Relaxed structures from a DFT study of these cases:
- an O vacancy near the interface of amorphous SiO2 on amorphous InGaZnO4 (model 2)
- an O vacancy with added 2 H near the interface of amorphous SiO2 on amorphous InGaZnO4 (model 2)

They can include metastable forms and reference structures, such as a clean host or a free molecule. Learned potentials proposed many of the starting structures, and made any amorphous part.

A periodic cell (Ga20H2In20O149Si35Zn20, charge +2), relaxed in r2SCAN:
246
Lattice="11 0 0 0 11 0 0 0 26.7144" pbc="T T T"
In 8.37 5.787 0.044
In 10.968 9.071 0.072
Zn 9.023 1.194 0.225
O 6.974 1.477 0.186
O 3.522 9.084 0.172
O 7.23 3.969 0.539
Zn 10.749 3.547 0.561
O 6.694 6.908 0.742
Zn 5.856 0.153 0.899
O 6.779 9.486 0.907
O 9.717 10.592 1.026
Ga 2.524 10.543 1.109
Zn 2.655 7.585 1.229
O 9.723 7.879 1.332
Zn 2.405 2.541 1.68
O 3.936 6.243 1.677
O 4.212 0.104 1.782
O 9.586 2.458 1.808
O 1.431 9.198 1.827
O 1.075 4.096 1.954
O 9.069 5.367 2.062
O 1.613 0.875 2.191
Zn 10.702 6.594 2.317
In 8.459 9.271 2.277
Zn 10.562 0.739 2.448
In 7.89 3.446 2.549
In 5.702 6.644 2.573
O 3.485 3.296 3.041
O 1.467 6.838 2.961
In 2.812 5.235 3.143
Ga 4.542 10.265 3.418
O 6.627 2.05 3.452
O 7.426 7.645 3.459
O 6.76 5.061 3.646
Ga 1.622 8.608 3.633
O 8.916 10.827 3.602
In 0.074 3.587 3.673
O 3.535 8.745 3.702
Ga 8.486 6.019 3.786
O 6.336 10.192 3.756
Zn 4.803 2.359 4.017
Zn 1.893 0.856 4.283
O 0.122 1.659 4.298
O 9.183 4.08 4.325
O 4.427 6.196 4.406
O 10.033 6.776 4.423
O 3.832 0.6 4.503
Ga 7.345 0.657 4.455
O 0.914 10.019 4.648
O 1.509 4.617 5.105
Zn 6.844 8.668 5.08
Zn 10.113 0.086 5.172
Ga 5.744 5.093 5.307
Ga 3.699 7.643 5.428
O 1.792 7.778 5.537
O 4.594 3.599 5.681
O 8.62 1.28 5.765
In 0.274 6.327 6.037
O 5.029 8.906 5.964
O 8.242 9.475 6.148
O 6.162 0.879 6.192
In 9.083 3.217 6.23
Ga 2.75 3.626 6.177
O 6.627 6.588 6.183
O 2.299 1.819 6.318
O 7.121 4.086 6.413
Ga 1.083 9.447 6.483
In 4.309 10.929 6.46
O 3.914 6.59 7.016
O 10.989 10.926 6.984
Zn 6.012 2.646 7.086
O 9.575 5.236 7.06
Zn 7.833 0.222 7.277
Ga 7.748 5.663 7.345
O 2.682 9.832 7.307
O 10.849 8.247 7.423
Ga 0.874 1.445 7.474
Zn 5.523 7.622 7.474
O 10.649 2.828 7.589
Ga 9.024 8.687 7.573
O 2.741 4.064 7.972
O 1.049 6.055 8.163
Ga 2.966 5.91 8.414
O 8.194 7.243 8.4
O 4.475 0.514 8.503
O 7.651 1.843 8.518
Zn 10.934 4.507 8.463
O 8.37 9.947 8.809
Zn 3.424 2.372 8.851
O 5.263 3.098 8.893
O 5.417 8.62 9.031
O 1.727 1.502 9.146
O 7.29 5.002 9.115
Ga 0.655 7.731 9.208
In 3.578 9.617 9.188
O 2.561 7.647 9.579
In 5.995 1.214 9.802
Ga 8.735 2.564 9.834
O 4.263 5.784 9.82
Ga 8.761 6.028 9.848
Ga 5.654 4.612 9.862
O 0.52 9.494 9.975
Zn 9.839 10.443 9.976
O 10.069 1.362 10.127
O 9.621 4.257 10.147
O 10.323 6.989 10.249
In 7.059 8.737 10.254
Ga 0.719 2.019 10.567
O 4.222 1.875 10.997
H 0.936 3.571 11.031
H 3.789 0.914 11.124
O 3.445 10.538 11.068
O 6.197 10.53 11.062
O 7.837 6.893 11.203
Ga 3.673 6.979 11.221
O 7.565 2.036 11.261
O 8.771 9.543 11.517
In 1.512 10.015 11.711
O 5.76 4.367 11.774
Zn 10.693 4.571 11.919
O 5.325 7.812 11.928
O 1.004 1.05 12.076
In 9.678 7.8 12.277
O 2.719 8.293 12.281
In 7.613 0.085 12.423
Ga 4.513 3.016 12.388
O 2.929 5.721 12.364
Zn 7.352 3.26 12.711
O 10.834 6.197 12.843
In 6.668 6.317 12.83
In 4.358 9.601 12.786
Zn 1.524 6.972 13.17
O 0.31 9.012 13.289
O 3.037 3.217 13.397
O 8.259 4.74 13.459
O 5.817 2.386 13.625
O 10.516 3.453 13.628
O 8.839 0.773 13.822
In 1.166 2.043 13.828
O 8.173 7.508 13.828
O 2.438 10.508 13.798
O 5.733 10.803 13.861
In 3.382 5.077 14.273
O 5.307 6.148 14.424
Si 1.123 9.847 14.464
Si 9.356 4.149 14.575
Si 5.57 1.186 14.739
O 0.13 0.09 14.882
Si 9.49 0.014 15.076
O 2.125 6.485 15.161
O 8.946 9.511 15.222
Si 8.156 8.116 15.33
O 4.103 1.408 15.37
O 8.438 3.087 15.393
O 4.013 8.228 15.493
O 1.69 2.653 15.64
O 9.945 5.121 15.737
Si 5.296 7.238 15.668
O 6.568 8.208 15.694
O 1.429 8.94 15.75
O 6.649 1.293 15.927
Si 2.519 7.79 16.059
Si 3.173 2.463 16.177
O 3.947 3.989 16.155
O 9.188 0.793 16.446
Si 8.05 1.932 16.454
O 8.82 7.274 16.512
O 5.101 6.277 16.95
Si 9.436 5.899 17.086
Si 4.682 4.79 17.434
O 2.629 7.621 17.638
O 3.084 2.011 17.696
O 5.96 3.951 17.856
O 8.3 5.077 17.885
O 8.003 2.461 17.967
O 10.58 6.268 18.159
O 0.697 0.844 18.428
Si 7.44 3.869 18.518
O 3.64 4.876 18.633
Si 1.957 1.83 18.833
Si 2.611 7.987 19.221
O 1.347 3.254 19.276
O 9.822 9.833 19.275
O 3.023 9.52 19.5
Si 10.819 0.097 19.59
Si 10.87 6.629 19.728
O 1.15 7.606 19.767
O 2.842 1.146 20.004
O 3.666 7.079 20.019
O 7.399 3.887 20.123
Si 3.803 5.485 20.143
O 9.904 1.185 20.391
O 0.129 5.231 20.52
O 9.694 7.488 20.451
Si 9.268 9.042 20.63
O 0.94 10.531 20.627
Si 2.538 10.659 20.558
Si 1.243 4.059 20.678
O 5.271 5.242 20.69
O 2.659 4.777 21.026
O 7.678 9.088 20.993
Si 6.508 4.473 21.356
Si 9.371 0.636 21.832
O 0.963 2.934 21.806
O 7.75 0.577 21.942
O 9.805 10.025 21.864
O 3.156 10.544 22.017
O 7.353 5.518 22.217
Si 7.212 10.048 22.249
O 5.889 3.283 22.255
O 5.62 9.917 22.332
O 10.025 1.566 22.977
Si 4.379 10.658 23.041
Si 0.451 2.312 23.197
O 4.861 1.151 23.401
O 9.613 5.003 23.393
O 8.828 7.427 23.378
Si 8.256 5.904 23.497
Si 5.309 2.675 23.614
O 7.804 9.743 23.739
O 1.38 1.253 24.029
O 3.959 3.422 24.185
O 0.481 3.52 24.261
O 0.92 6.059 24.283
Si 8.854 8.689 24.392
O 3.881 9.969 24.409
Si 10.769 4.935 24.491
O 6.454 2.842 24.765
O 3.19 7.397 24.826
O 7.526 5.643 24.888
O 10.277 9.229 24.862
Si 2.032 6.415 25.401
Si 3.987 8.699 25.386
O 5.566 8.343 25.461
Si 1.201 1.293 25.65
Si 3.453 3.568 25.709
O 8.155 8.17 25.803
O 2.729 4.995 25.92
O 10.219 4.954 26.043
O 10.78 1.855 26.198
O 2.381 2.388 26.257
O 1.515 10.838 26.279
Si 6.349 2.928 26.378
Si 6.726 8.254 26.547
O 1.275 7.179 26.616
O 4.744 3.214 26.682

A periodic cell (Ga20H2In20O149Si35Zn20, charge +2), relaxed in r2SCAN:
246
Lattice="11 0 0 0 11 0 0 0 26.7144" pbc="T T T"
In 8.372 5.78 0.03
In 10.973 9.075 0.068
Zn 9.029 1.196 0.227
O 6.978 1.471 0.194
O 3.532 9.081 0.184
O 7.24 3.963 0.533
Zn 10.757 3.548 0.555
O 6.699 6.901 0.734
Zn 5.86 0.146 0.907
O 6.79 9.483 0.901
O 9.723 10.595 1.024
Ga 2.53 10.541 1.118
Zn 2.657 7.583 1.232
O 9.732 7.886 1.33
Zn 2.418 2.536 1.676
O 3.942 6.239 1.666
O 4.217 0.107 1.793
O 9.598 2.459 1.809
O 1.432 9.198 1.829
O 1.09 4.094 1.942
O 9.083 5.369 2.045
O 1.616 0.876 2.198
Zn 10.715 6.596 2.301
In 8.468 9.275 2.275
Zn 10.566 0.738 2.454
In 7.899 3.446 2.546
In 5.708 6.648 2.563
O 3.496 3.291 3.037
O 1.477 6.836 2.96
In 2.824 5.231 3.134
O 7.434 7.652 3.448
Ga 4.549 10.271 3.432
O 6.639 2.054 3.462
O 6.773 5.065 3.626
Ga 1.625 8.609 3.633
O 8.93 10.832 3.602
In 0.087 3.584 3.658
O 3.541 8.747 3.693
Ga 8.498 6.027 3.765
O 6.348 10.198 3.751
Zn 4.812 2.357 4.02
Zn 1.899 0.859 4.29
O 0.129 1.665 4.314
O 9.198 4.084 4.309
O 4.44 6.199 4.388
O 10.04 6.787 4.41
O 3.837 0.602 4.519
Ga 7.356 0.657 4.461
O 0.925 10.023 4.653
O 1.523 4.615 5.095
Zn 6.859 8.673 5.077
Zn 10.117 0.08 5.181
Ga 5.756 5.092 5.288
Ga 3.714 7.651 5.408
O 1.805 7.784 5.53
O 4.604 3.604 5.674
O 8.624 1.276 5.775
In 0.292 6.328 6.017
O 5.037 8.92 5.952
O 8.257 9.489 6.144
O 6.168 0.877 6.205
In 9.104 3.213 6.209
Ga 2.763 3.63 6.173
O 6.64 6.599 6.151
O 2.309 1.825 6.338
O 7.141 4.09 6.377
Ga 1.103 9.45 6.487
In 4.313 10.942 6.484
O 9.613 5.233 7.019
O 3.926 6.595 6.986
O 0.003 10.924 6.989
Zn 6.048 2.65 7.084
Zn 7.834 0.23 7.3
Ga 7.794 5.683 7.281
O 2.697 9.83 7.323
O 10.875 8.256 7.43
Ga 0.876 1.447 7.487
Zn 5.535 7.622 7.455
O 10.636 2.815 7.604
Ga 9.053 8.705 7.564
O 2.745 4.08 7.967
O 1.055 6.053 8.147
Zn 10.948 4.5 8.45
Ga 2.977 5.934 8.389
O 8.227 7.247 8.359
O 4.457 0.54 8.538
O 7.642 1.837 8.539
Zn 3.411 2.398 8.846
O 8.398 9.944 8.815
O 5.276 3.115 8.867
O 7.356 4.995 9.027
O 5.439 8.632 9.003
O 1.719 1.507 9.161
Ga 0.669 7.717 9.208
In 3.597 9.613 9.206
O 2.571 7.62 9.58
O 4.338 5.825 9.737
In 5.949 1.27 9.85
Ga 8.74 2.548 9.844
Ga 5.728 4.647 9.777
Ga 8.768 6.028 9.812
O 0.514 9.458 10.031
Zn 9.845 10.431 10.009
O 9.627 4.245 10.143
O 10.066 1.345 10.178
O 10.333 6.963 10.239
In 7.067 8.759 10.241
Ga 0.728 1.973 10.611
O 4.126 2.143 11.014
O 6.193 10.549 11.032
H 0.94 3.534 11.07
O 3.434 10.462 11.096
Ga 3.765 6.91 11.22
O 7.843 6.898 11.169
H 3.681 1.313 11.308
O 7.549 2.032 11.269
O 8.763 9.538 11.538
O 5.922 4.455 11.655
In 1.535 9.951 11.749
Zn 10.664 4.546 11.892
O 5.364 7.851 11.914
O 1.043 1.01 12.124
In 9.647 7.764 12.243
Ga 4.289 3.512 12.299
O 3.504 5.373 12.293
O 2.736 8.067 12.328
In 7.596 0.108 12.414
Zn 7.246 3.273 12.701
O 10.872 6.18 12.808
In 6.655 6.295 12.805
In 4.38 9.595 12.774
Zn 1.399 7.11 13.335
O 8.24 4.738 13.437
O 0.336 8.949 13.359
O 2.891 3.25 13.502
O 5.618 2.626 13.593
O 10.493 3.475 13.611
O 8.87 0.774 13.784
O 8.172 7.474 13.821
O 2.471 10.389 13.8
O 5.686 10.973 13.754
In 1.112 2.092 13.858
In 3.33 5.106 14.375
O 5.293 6.175 14.438
Si 1.133 9.845 14.512
Si 5.47 1.356 14.637
Si 9.332 4.167 14.554
O 0.127 0.084 14.886
Si 9.475 0.01 15.052
O 2.092 6.554 15.178
O 8.951 9.497 15.173
Si 8.157 8.108 15.315
O 4.026 1.442 15.352
O 8.455 3.1 15.387
O 4.018 8.247 15.539
O 1.587 2.597 15.734
O 9.93 5.151 15.707
Si 5.302 7.247 15.684
O 6.572 8.222 15.689
O 6.58 1.406 15.814
O 1.434 8.984 15.834
Si 2.533 7.837 16.117
Si 3.098 2.462 16.201
O 3.86 4.011 16.203
O 9.101 0.768 16.414
Si 7.993 1.941 16.407
O 8.817 7.289 16.516
O 5.083 6.28 16.962
Si 9.415 5.896 17.074
Si 4.641 4.802 17.463
O 3.087 2.001 17.724
O 2.64 7.605 17.682
O 8.266 5.062 17.842
O 7.942 2.447 17.93
O 5.914 3.951 17.868
O 10.551 6.245 18.164
O 0.688 0.835 18.448
Si 7.407 3.86 18.495
O 3.61 4.908 18.669
Si 1.95 1.822 18.851
O 1.341 3.251 19.285
Si 2.594 7.981 19.266
O 9.816 9.823 19.285
O 3 9.517 19.527
Si 10.807 0.091 19.607
Si 10.845 6.614 19.731
O 1.121 7.597 19.771
O 2.828 1.144 20.031
O 7.386 3.889 20.101
O 3.637 7.083 20.09
Si 3.784 5.487 20.188
O 9.883 1.175 20.402
O 9.668 7.475 20.45
O 0.115 5.221 20.526
Si 9.251 9.031 20.635
Si 2.519 10.658 20.585
Si 1.228 4.048 20.69
O 5.258 5.236 20.713
O 0.922 10.532 20.654
O 7.66 9.082 20.995
O 2.642 4.764 21.06
Si 6.511 4.467 21.35
Si 9.356 0.625 21.845
O 0.941 2.915 21.806
O 9.786 10.012 21.872
O 7.735 0.568 21.954
O 3.141 10.537 22.041
O 7.37 5.512 22.199
O 5.908 3.274 22.255
O 5.606 9.906 22.341
Si 7.199 10.038 22.256
O 10.014 1.55 22.991
Si 4.373 10.655 23.053
Si 0.441 2.299 23.203
O 4.861 1.15 23.398
O 9.626 5.002 23.383
O 8.834 7.423 23.371
Si 8.265 5.898 23.485
Si 5.319 2.67 23.613
O 7.793 9.729 23.744
O 1.377 1.243 24.031
O 3.972 3.424 24.182
O 0.483 3.513 24.259
O 0.931 6.054 24.28
Si 8.856 8.683 24.389
O 3.884 9.977 24.429
Si 10.778 4.932 24.485
O 6.463 2.829 24.766
O 3.195 7.399 24.831
O 7.531 5.632 24.872
O 10.277 9.23 24.858
Si 2.038 6.413 25.402
Si 3.993 8.699 25.396
O 5.572 8.342 25.461
Si 1.208 1.289 25.653
Si 3.462 3.566 25.706
O 8.162 8.155 25.798
O 2.736 4.992 25.918
O 10.225 4.953 26.036
O 10.788 1.853 26.2
O 2.39 2.383 26.252
O 1.522 10.835 26.285
Si 6.356 2.92 26.378
Si 6.734 8.25 26.543
O 1.278 7.176 26.616
O 4.752 3.211 26.68

A periodic cell (Ga20H2In20O149Si35Zn20, charge +1, net moment 1 μB), relaxed in r2SCAN:
246
Lattice="11 0 0 0 11 0 0 0 26.7144" pbc="T T T"
In 8.385 5.81 0.07
In 10.963 9.066 0.067
Zn 9.019 1.187 0.221
O 6.97 1.484 0.163
O 3.51 9.071 0.162
O 7.226 3.982 0.534
Zn 10.738 3.54 0.57
O 6.691 6.922 0.741
Zn 5.862 0.177 0.916
O 6.774 9.501 0.898
O 9.714 10.581 1.017
Ga 2.518 10.538 1.102
Zn 2.645 7.574 1.23
O 9.704 7.855 1.304
Zn 2.393 2.539 1.691
O 3.937 6.238 1.67
O 4.209 0.094 1.77
O 9.561 2.441 1.781
O 1.418 9.194 1.814
O 1.065 4.082 1.954
O 9.07 5.357 2.066
O 1.609 0.867 2.175
Zn 10.69 6.601 2.336
In 8.452 9.264 2.275
Zn 10.553 0.743 2.446
In 7.887 3.442 2.547
In 5.698 6.648 2.576
O 1.471 6.839 2.941
O 3.505 3.302 3.014
In 2.818 5.234 3.147
O 6.623 2.031 3.421
Ga 4.544 10.257 3.41
O 7.432 7.64 3.457
O 6.755 5.058 3.642
Ga 1.62 8.607 3.627
O 8.916 10.822 3.594
In 0.087 3.607 3.704
O 3.532 8.74 3.682
O 6.34 10.182 3.739
Ga 8.483 6.007 3.796
Zn 4.805 2.357 4.011
Zn 1.892 0.852 4.28
O 0.119 1.657 4.27
O 9.173 4.077 4.323
Ga 7.342 0.654 4.45
O 4.427 6.199 4.407
O 10.039 6.769 4.412
O 3.834 0.598 4.484
O 0.909 10.02 4.636
O 1.529 4.626 5.093
Zn 6.848 8.664 5.082
Zn 10.111 0.094 5.166
Ga 5.746 5.095 5.31
Ga 3.695 7.645 5.427
O 1.79 7.782 5.522
O 4.599 3.594 5.668
O 8.621 1.286 5.754
O 5.025 8.911 5.946
In 0.275 6.334 6.048
O 6.167 0.878 6.171
In 9.077 3.225 6.238
Ga 2.758 3.618 6.166
O 6.629 6.598 6.183
O 8.244 9.472 6.152
O 2.298 1.812 6.287
O 7.117 4.097 6.415
In 4.309 10.936 6.448
Ga 1.076 9.451 6.474
O 3.912 6.605 7.024
O 10.989 10.933 6.974
Zn 6.02 2.642 7.089
O 9.574 5.255 7.07
Zn 7.839 0.222 7.272
O 2.679 9.835 7.285
Ga 7.744 5.676 7.355
O 10.856 8.25 7.429
Ga 0.88 1.452 7.461
O 10.681 2.855 7.549
Zn 5.52 7.64 7.472
Ga 9.03 8.69 7.582
O 2.748 4.056 7.957
O 1.07 6.066 8.18
Ga 2.978 5.893 8.417
O 8.184 7.258 8.426
O 4.478 0.521 8.491
O 7.641 1.845 8.503
Zn 10.942 4.516 8.469
O 8.383 9.956 8.818
Zn 3.438 2.379 8.851
O 5.274 3.097 8.89
O 5.422 8.661 9.016
O 1.738 1.511 9.127
O 7.308 4.993 9.118
Ga 0.673 7.739 9.226
In 3.557 9.628 9.17
O 2.58 7.66 9.623
In 5.997 1.191 9.801
Ga 8.731 2.57 9.816
O 4.253 5.763 9.83
Ga 5.664 4.611 9.859
Ga 8.789 6.007 9.857
O 10.073 1.368 10.045
O 0.557 9.497 10.004
Zn 9.873 10.44 9.973
O 9.642 4.247 10.157
O 10.335 6.995 10.248
In 7.086 8.694 10.229
Ga 0.707 2.032 10.533
O 4.246 1.89 10.996
H 0.962 3.571 11.019
O 3.436 10.593 11.039
H 3.784 0.927 11.102
O 6.183 10.481 11.11
O 7.876 6.863 11.221
Ga 3.668 6.996 11.222
O 7.581 1.997 11.256
O 8.798 9.534 11.52
O 5.791 4.364 11.775
In 1.542 10.036 11.757
O 5.373 7.755 11.856
O 0.91 1.045 12.034
Zn 10.751 4.548 11.963
In 9.683 7.775 12.28
In 7.663 0.073 12.418
Ga 4.538 3.025 12.39
O 2.876 5.775 12.364
O 2.82 8.381 12.357
In 4.556 9.634 12.594
Zn 7.386 3.225 12.708
O 10.868 6.199 12.848
In 6.673 6.264 12.825
Zn 1.529 7.061 13.198
O 0.338 8.987 13.333
O 3.043 3.228 13.37
O 8.281 4.678 13.508
O 5.83 2.4 13.634
O 10.565 3.416 13.651
In 1.247 1.931 13.822
O 8.172 7.448 13.834
O 2.288 10.711 13.837
O 8.767 0.795 13.9
O 5.766 10.814 13.879
In 3.337 5.087 14.257
O 5.269 6.155 14.413
Si 1.075 9.891 14.509
Si 9.405 4.099 14.601
Si 5.576 1.198 14.742
O 0.036 0.071 14.965
Si 9.411 10.993 15.132
O 2.115 6.512 15.177
O 8.899 9.478 15.197
Si 8.143 8.071 15.326
O 4.099 1.414 15.356
O 8.527 3.05 15.477
O 1.699 2.66 15.622
O 4.016 8.238 15.554
O 9.979 5.111 15.746
Si 5.279 7.227 15.668
O 6.565 8.176 15.702
O 1.458 8.986 15.778
O 6.609 1.353 15.967
Si 2.519 7.809 16.079
Si 3.175 2.467 16.168
O 3.948 3.989 16.158
O 9.085 0.701 16.535
Si 8.032 1.917 16.51
O 8.829 7.258 16.518
O 5.106 6.266 16.956
Si 9.452 5.883 17.084
Si 4.68 4.785 17.435
O 3.082 2.007 17.688
O 2.594 7.613 17.662
O 5.959 3.957 17.884
O 8.315 5.064 17.888
O 7.987 2.451 18.023
O 10.586 6.264 18.168
O 0.693 0.838 18.421
Si 7.441 3.876 18.538
O 3.635 4.872 18.636
Si 1.954 1.828 18.819
Si 2.594 7.983 19.237
O 1.338 3.25 19.266
O 9.826 9.822 19.272
O 3.013 9.515 19.517
Si 10.815 0.094 19.582
Si 10.863 6.623 19.737
O 1.137 7.605 19.802
O 2.838 1.148 19.995
O 3.652 7.074 20.032
O 7.408 3.92 20.143
Si 3.793 5.48 20.144
O 9.892 1.18 20.376
O 0.12 5.221 20.526
O 9.679 7.479 20.453
Si 9.261 9.036 20.625
O 0.933 10.543 20.631
Si 2.53 10.666 20.561
Si 1.235 4.048 20.672
O 5.259 5.246 20.701
O 2.65 4.766 21.024
O 7.669 9.089 20.982
Si 6.498 4.483 21.369
Si 9.361 0.634 21.819
O 0.956 2.917 21.792
O 7.74 0.579 21.921
O 9.795 10.024 21.856
O 3.151 10.566 22.02
O 5.88 3.276 22.246
O 7.323 5.529 22.248
Si 7.203 10.051 22.236
O 5.611 9.918 22.319
O 10.013 1.563 22.964
Si 4.377 10.66 23.042
Si 0.442 2.306 23.188
O 4.874 1.147 23.412
O 9.601 5.014 23.392
O 8.815 7.439 23.373
Si 8.247 5.917 23.513
Si 5.308 2.677 23.614
O 7.799 9.756 23.725
O 1.371 1.25 24.019
O 3.952 3.419 24.174
O 0.469 3.521 24.24
O 0.915 6.055 24.27
Si 8.846 8.703 24.388
O 3.875 9.963 24.401
Si 10.761 4.934 24.488
O 6.457 2.866 24.755
O 3.188 7.392 24.807
O 7.535 5.664 24.912
O 10.274 9.234 24.85
Si 2.028 6.414 25.389
Si 3.981 8.692 25.381
O 5.561 8.342 25.453
Si 1.199 1.29 25.644
Si 3.449 3.565 25.702
O 8.144 8.197 25.794
O 2.725 4.994 25.905
O 10.219 4.948 26.04
O 10.777 1.853 26.183
O 2.378 2.385 26.241
O 1.517 10.834 26.264
Si 6.352 2.942 26.371
Si 6.718 8.266 26.544
O 1.273 7.181 26.598
O 4.743 3.217 26.667

A periodic cell (Ga20H2In20O149Si35Zn20, charge +2), relaxed in r2SCAN:
246
Lattice="11 0 0 0 11 0 0 0 26.7144" pbc="T T T"
In 10.978 9.034 0.033
In 8.402 5.794 0.074
Zn 9.018 1.165 0.213
O 6.984 1.463 0.171
O 3.522 9.046 0.154
O 7.243 3.962 0.543
Zn 10.733 3.517 0.589
O 6.71 6.906 0.742
Zn 5.861 0.157 0.905
O 6.767 9.476 0.9
O 9.722 10.545 0.979
Ga 2.534 10.509 1.074
Zn 2.652 7.558 1.22
O 9.723 7.806 1.272
Zn 2.367 2.55 1.677
O 3.937 6.232 1.69
O 4.21 0.069 1.772
O 9.566 2.42 1.821
O 1.431 9.174 1.808
O 1.03 4.084 1.998
O 1.598 0.852 2.125
O 9.078 5.332 2.094
In 8.477 9.225 2.231
Zn 10.708 6.559 2.316
Zn 10.553 0.711 2.414
In 7.887 3.445 2.563
In 5.706 6.66 2.569
O 3.473 3.292 3.019
O 1.465 6.829 2.968
In 2.808 5.229 3.161
O 6.601 2.027 3.388
O 7.445 7.652 3.448
Ga 4.544 10.271 3.428
O 8.94 10.798 3.539
O 6.743 5.077 3.64
Ga 1.62 8.594 3.62
In 0.03 3.581 3.736
O 3.525 8.759 3.71
Ga 8.481 6.002 3.808
O 6.336 10.195 3.766
Zn 4.807 2.388 4.013
Zn 1.907 0.793 4.151
O 0.194 1.64 4.298
Ga 7.369 0.654 4.378
O 9.14 4.066 4.399
O 4.414 6.243 4.419
O 10.034 6.772 4.42
O 3.813 0.625 4.474
O 0.908 10.007 4.621
Zn 10.105 0.112 5.138
O 1.513 4.625 5.093
Zn 6.861 8.687 5.091
Ga 5.727 5.154 5.307
Ga 3.704 7.699 5.444
O 8.601 1.304 5.647
O 4.581 3.638 5.638
O 1.788 7.79 5.563
In 0.259 6.34 6.044
O 5.001 9.002 5.975
Ga 2.758 3.643 6.14
O 6.637 6.733 6.134
O 6.121 0.957 6.234
O 8.238 9.559 6.152
In 8.982 3.207 6.365
O 7.042 4.235 6.408
In 4.254 0.048 6.473
O 2.457 1.817 6.466
Ga 1.077 9.475 6.467
O 10.982 10.968 6.942
Zn 6.058 2.707 7.137
O 9.552 5.301 7.085
O 3.956 6.668 7.05
Zn 7.799 0.342 7.256
Ga 7.75 5.802 7.295
O 2.659 9.891 7.312
Ga 0.88 1.47 7.44
O 10.796 2.949 7.43
Zn 5.55 7.754 7.47
O 10.841 8.323 7.454
Ga 9.027 8.828 7.598
O 2.763 4.13 7.923
O 7.954 2.221 8.151
O 1.033 6.112 8.173
Ga 2.939 5.958 8.376
O 8.193 7.369 8.391
Zn 10.904 4.553 8.461
O 4.43 0.58 8.571
Zn 3.34 2.402 8.689
O 8.332 10.097 8.825
O 5.298 3.088 8.938
O 1.643 1.53 9.149
O 7.262 5.155 9.066
O 5.392 8.653 9.09
Ga 0.629 7.807 9.216
In 3.546 9.67 9.186
O 2.553 7.698 9.583
Ga 8.654 2.666 9.767
Ga 5.678 4.681 9.781
Ga 8.74 6.144 9.823
O 4.143 5.691 9.855
O 0.459 9.556 10.042
In 5.611 1.303 10.128
O 9.577 4.355 10.125
Zn 9.779 10.542 10.065
O 9.971 1.47 10.226
O 10.306 7.072 10.262
In 7.035 8.867 10.296
Ga 0.654 2.082 10.562
O 3.8 2.383 10.946
H 0.875 3.643 11.028
O 7.385 2.149 11.064
O 3.438 10.546 11.066
O 7.83 6.986 11.208
Ga 3.668 7.07 11.165
O 6.088 10.595 11.225
H 3.263 1.703 11.398
O 8.681 9.652 11.566
O 5.683 4.525 11.727
In 1.528 10.069 11.733
Ga 3.832 3.979 11.929
Zn 10.556 4.634 11.912
O 5.298 7.836 11.897
O 1.12 1.159 12.07
O 3.097 5.65 12.313
In 9.64 7.89 12.271
O 2.688 8.236 12.309
In 7.502 0.255 12.551
Zn 7.045 3.318 12.65
O 10.816 6.257 12.824
In 6.649 6.386 12.829
In 4.367 9.637 12.763
Zn 1.436 7.09 13.247
O 0.322 9.039 13.338
O 3.017 3.337 13.445
O 8.142 4.718 13.407
O 6.128 1.893 13.476
O 10.426 3.487 13.606
O 8.987 0.763 13.767
In 1.108 2.153 13.84
O 2.47 10.492 13.785
O 8.173 7.533 13.852
O 5.705 10.52 14.095
O 5.278 6.191 14.448
Si 9.222 4.128 14.544
In 3.357 5.115 14.45
Si 1.16 9.886 14.495
Si 5.628 1.025 14.76
O 0.189 0.132 14.92
Si 9.54 0.038 15.076
O 2.09 6.567 15.155
O 8.957 9.547 15.243
O 4.162 1.459 15.294
O 8.315 3.07 15.368
Si 8.184 8.142 15.359
O 4.033 8.232 15.594
O 1.721 2.663 15.654
O 9.838 5.094 15.703
Si 5.316 7.242 15.73
O 6.61 8.171 15.783
O 1.466 9.002 15.801
O 6.641 1.189 16.019
Si 2.529 7.835 16.114
Si 3.211 2.429 16.161
O 3.96 3.976 16.208
O 9.227 0.841 16.428
Si 8.025 1.913 16.467
O 8.908 7.313 16.518
O 5.112 6.245 16.985
Si 9.416 5.888 17.074
Si 4.691 4.767 17.492
O 3.111 1.93 17.666
O 2.599 7.576 17.678
O 5.951 3.909 17.918
O 8.244 5.115 17.875
O 8.035 2.481 17.969
O 10.585 6.185 18.146
O 0.717 0.794 18.415
Si 7.451 3.872 18.536
O 3.627 4.858 18.666
Si 1.982 1.779 18.81
O 1.379 3.208 19.256
Si 2.589 7.943 19.265
O 9.846 9.783 19.255
O 3.009 9.474 19.529
Si 10.83 0.058 19.577
Si 10.854 6.565 19.718
O 1.125 7.553 19.789
O 2.866 1.106 19.986
O 7.432 3.9 20.141
O 3.644 7.042 20.069
Si 3.791 5.448 20.184
O 9.898 1.143 20.359
O 9.668 7.431 20.418
O 0.119 5.165 20.506
Si 9.263 8.994 20.601
O 0.942 10.52 20.638
Si 2.54 10.636 20.569
Si 1.241 3.999 20.667
O 5.266 5.204 20.709
O 7.671 9.051 20.957
O 2.646 4.726 21.05
Si 6.514 4.449 21.373
Si 9.364 0.594 21.8
O 0.952 2.868 21.783
O 9.795 9.981 21.834
O 7.742 0.543 21.892
O 3.155 10.546 22.029
O 5.904 3.237 22.247
Si 7.206 10.017 22.211
O 7.326 5.499 22.256
O 5.613 9.886 22.3
O 10.013 1.516 22.954
Si 4.393 10.632 23.039
Si 0.436 2.265 23.181
O 4.9 1.112 23.422
O 9.599 4.985 23.403
O 8.818 7.413 23.367
Si 8.249 5.893 23.519
Si 5.329 2.645 23.617
O 7.801 9.73 23.703
O 1.368 1.22 24.023
O 3.97 3.385 24.177
O 0.457 3.479 24.237
O 0.921 6.013 24.277
Si 8.851 8.684 24.37
O 3.891 9.934 24.399
Si 10.762 4.897 24.493
O 6.475 2.846 24.761
O 3.189 7.362 24.804
O 10.284 9.209 24.825
O 7.542 5.653 24.924
Si 2.037 6.378 25.388
O 5.565 8.3 25.448
Si 3.989 8.66 25.37
Si 1.201 1.268 25.645
Si 3.465 3.535 25.702
O 8.153 8.197 25.789
O 2.741 4.964 25.912
O 10.226 4.916 26.05
O 10.786 1.831 26.209
O 2.384 2.363 26.246
O 1.521 10.803 26.249
Si 6.367 2.924 26.377
Si 6.726 8.245 26.534
O 1.282 7.146 26.601
O 4.757 3.191 26.674
